Relaxed structures: Mn2Ga2Se5

The amount of Si in a sheet of Mn2Ga2Se5 was varied, by putting it in place of one Ga atom in cells of 36 and 18 atoms. In each cell the atoms and the in-plane lattice relaxed.

A sheet of Mn2Ga2Se5, spin-polarized, not the ground state, relaxed in r2SCAN:
9
Lattice="3.8842 0 0 -1.9421 3.3638 0 0 0 25.9543" pbc="T T F"
Se 1.942 1.121 6.588
Ga 0 2.243 7.668
Se 0 2.243 9.994
Mn 1.942 1.121 11.387
Se 0 0 12.977
Mn 0 2.243 14.568
Se 1.942 1.121 15.96
Ga 1.942 1.121 18.286
Se 0 2.243 19.366

A sheet of Mn2Ga2Se5, spin-polarized, not the ground state, relaxed in PBEsol:
9
Lattice="3.8026 0 0 -1.9013 3.2932 0 0 0 25.9543" pbc="T T F"
Se 1.901 1.098 6.645
Ga 0 2.195 7.769
Se 0 2.195 10.128
Mn 1.901 1.098 11.477
Se 0 0 12.977
Mn 0 2.195 14.477
Se 1.901 1.098 15.826
Ga 1.901 1.098 18.185
Se 0 2.195 19.31

A sheet of Mn2Ga2Se5, spin-polarized, not the ground state, relaxed in HSE06:
9
Lattice="3.899 0 0 -1.9495 3.3766 0 0 0 25.9543" pbc="T T F"
Se 1.949 1.126 6.581
Ga 0 2.251 7.659
Se 0 2.251 9.982
Mn 1.949 1.126 11.382
Se 0 0 12.977
Mn 0 2.251 14.572
Se 1.949 1.126 15.972
Ga 1.949 1.126 18.295
Se 0 2.251 19.373

Si substituting for Ga in a sheet of Mn2Ga2Se5, 12.5% Si, spin-polarized, not the ground state, relaxed in r2SCAN:
36
Lattice="7.8062 0 0 -3.9031 6.7604 0 0 0 25.9543" pbc="T T F"
Se 1.952 1.127 6.616
Se 5.855 1.123 6.622
Se 0.003 4.509 6.622
Se 3.9 4.509 6.622
Ga 0.001 2.253 7.682
Ga 3.903 2.253 7.682
Ga -1.952 5.634 7.682
Ga 1.952 5.634 7.696
Se 0.001 2.253 10.013
Se 3.902 2.253 10.013
Se -1.952 5.635 10.013
Se 1.952 5.634 10.032
Mn 1.952 1.127 11.386
Mn 5.855 1.132 11.39
Mn -0.005 4.504 11.39
Mn 3.908 4.504 11.39
Se 0.018 0.01 13.002
Se 3.885 0.01 13.002
Se -1.952 3.38 12.969
Se 1.952 3.36 13.002
Mn 1.952 5.634 14.539
Mn -0.009 2.259 14.555
Mn 3.912 2.259 14.555
Mn -1.952 5.623 14.555
Se 5.855 1.123 15.924
Se 0.003 4.509 15.924
Se 3.9 4.509 15.924
Se 1.952 1.127 16.081
Si 1.952 1.127 18.317
Ga 5.855 1.11 18.254
Ga 0.014 4.515 18.254
Ga 3.889 4.515 18.254
Se 0.056 2.221 19.292
Se 3.847 2.221 19.292
Se 1.952 5.634 19.338
Se -1.952 5.698 19.292

Si substituting for Ga in a sheet of Mn2Ga2Se5, 12.5% Si, spin-polarized, not the ground state, relaxed in PBEsol:
36
Lattice="7.6063 0 0 -3.8032 6.5873 0 0 0 25.9543" pbc="T T F"
Se 1.902 1.098 6.65
Se 5.705 1.094 6.657
Se 0.003 4.394 6.657
Se 3.8 4.394 6.657
Ga 0.001 2.195 7.776
Ga 3.803 2.195 7.776
Ga -1.902 5.49 7.776
Ga 1.902 5.489 7.792
Se -0.003 2.197 10.132
Se 3.806 2.197 10.132
Se -1.902 5.486 10.132
Se 1.902 5.489 10.155
Mn 1.902 1.098 11.465
Mn 5.705 1.101 11.489
Mn -0.003 4.39 11.489
Mn 3.806 4.39 11.489
Se 0.014 0.008 12.991
Se 3.79 0.008 12.991
Se -1.902 3.294 12.976
Se 1.902 3.278 12.991
Mn 1.902 5.489 14.447
Mn 0.012 2.189 14.465
Mn 3.791 2.189 14.465
Mn -1.902 5.503 14.465
Se 5.705 1.097 15.798
Se 0.001 4.392 15.798
Se 3.802 4.392 15.798
Se 1.902 1.098 15.932
Ga 5.705 1.07 18.148
Ga 0.024 4.406 18.148
Ga 3.779 4.406 18.148
Si 1.902 1.098 18.21
Se 0.041 2.172 19.284
Se 3.762 2.172 19.284
Se -1.902 5.537 19.284
Se 1.902 5.489 19.327

Si substituting for Ga in a sheet of Mn2Ga2Se5, 12.5% Si, spin-polarized, not the ground state, relaxed in HSE06:
36
Lattice="7.8451 0 0 -3.9226 6.7941 0 0 0 25.9543" pbc="T T F"
Se 1.961 1.132 6.614
Se 5.884 1.128 6.622
Se 0.004 4.532 6.622
Se 3.919 4.532 6.622
Ga 0.001 2.264 7.673
Ga 3.922 2.264 7.673
Ga -1.961 5.663 7.673
Ga 1.961 5.662 7.689
Se 0.001 2.264 10.003
Se 3.922 2.264 10.003
Se -1.961 5.662 10.003
Se 1.961 5.662 10.024
Mn 1.961 1.132 11.378
Mn 5.884 1.139 11.386
Mn -0.006 4.526 11.386
Mn 3.928 4.526 11.386
Se 0.019 0.011 13.002
Se 3.904 0.011 13.002
Se -1.961 3.397 12.968
Se 1.961 3.375 13.002
Mn 1.961 5.662 14.548
Mn -0.009 2.27 14.566
Mn 3.931 2.27 14.566
Mn -1.961 5.652 14.566
Se 5.884 1.128 15.934
Se 0.003 4.531 15.934
Se 3.919 4.531 15.934
Se 1.961 1.132 16.096
Si 1.961 1.132 18.331
Ga 5.884 1.12 18.263
Ga 0.011 4.536 18.263
Ga 3.911 4.536 18.263
Se 0.06 2.23 19.282
Se 3.863 2.23 19.282
Se -1.961 5.73 19.282
Se 1.961 5.662 19.334

Si substituting for Ga in a sheet of Mn2Ga2Se5, 25% Si, spin-polarized, not the ground state, relaxed in r2SCAN:
18
Lattice="0 6.6524 0 -3.9994 0 0 0 0 25.9543" pbc="T T F"
Se -2 1.168 6.647
Se 0 4.502 6.654
Ga 0 2.26 7.699
Ga -2 5.586 7.713
Se 0 2.165 10.03
Se -2 5.489 10.048
Mn -2 1.094 11.392
Mn 0 4.409 11.407
Se 0 0.001 13.016
Se -2 3.288 12.994
Mn -2 5.519 14.535
Mn 0 2.207 14.573
Se 0 4.461 15.891
Se -2 1.11 16.033
Ga 0 4.456 18.23
Si -2 1.159 18.282
Se 0 2.047 19.189
Se -2 5.625 19.257

Si substituting for Ga in a sheet of Mn2Ga2Se5, 25% Si, spin-polarized, not the ground state, relaxed in PBEsol:
18
Lattice="0 6.5023 0 -3.8806 0 0 0 0 25.9543" pbc="T T F"
Se -1.94 1.121 6.697
Se 0 4.381 6.703
Ga 0 2.187 7.807
Ga -1.94 5.439 7.823
Se 0 2.122 10.167
Se -1.94 5.364 10.187
Mn -1.94 1.058 11.495
Mn 0 4.303 11.524
Se -1.94 3.211 12.991
Se 0 6.497 13.001
Mn -1.94 5.413 14.428
Mn 0 2.147 14.465
Se 0 4.351 15.742
Se -1.94 1.079 15.886
Ga 0 4.379 18.099
Si -1.94 1.142 18.166
Se 0 2.063 19.181
Se -1.94 5.513 19.226

Si substituting for Ga in a sheet of Mn2Ga2Se5, 25% Si, spin-polarized, not the ground state, relaxed in HSE06:
18
Lattice="0 6.6891 0 -4.0122 0 0 0 0 25.9543" pbc="T T F"
Se -2.006 1.17 6.645
Se 0 4.523 6.652
Ga 0 2.272 7.69
Ga -2.006 5.617 7.705
Se 0 2.174 10.019
Se -2.006 5.517 10.039
Mn -2.006 1.097 11.387
Mn 0 4.428 11.404
Se 0 0.003 13.015
Se -2.006 3.305 12.994
Mn -2.006 5.548 14.544
Mn 0 2.218 14.586
Se 0 4.486 15.903
Se -2.006 1.114 16.043
Ga 0 4.49 18.244
Si -2.006 1.164 18.29
Se 0 2.058 19.176
Se -2.006 5.672 19.253
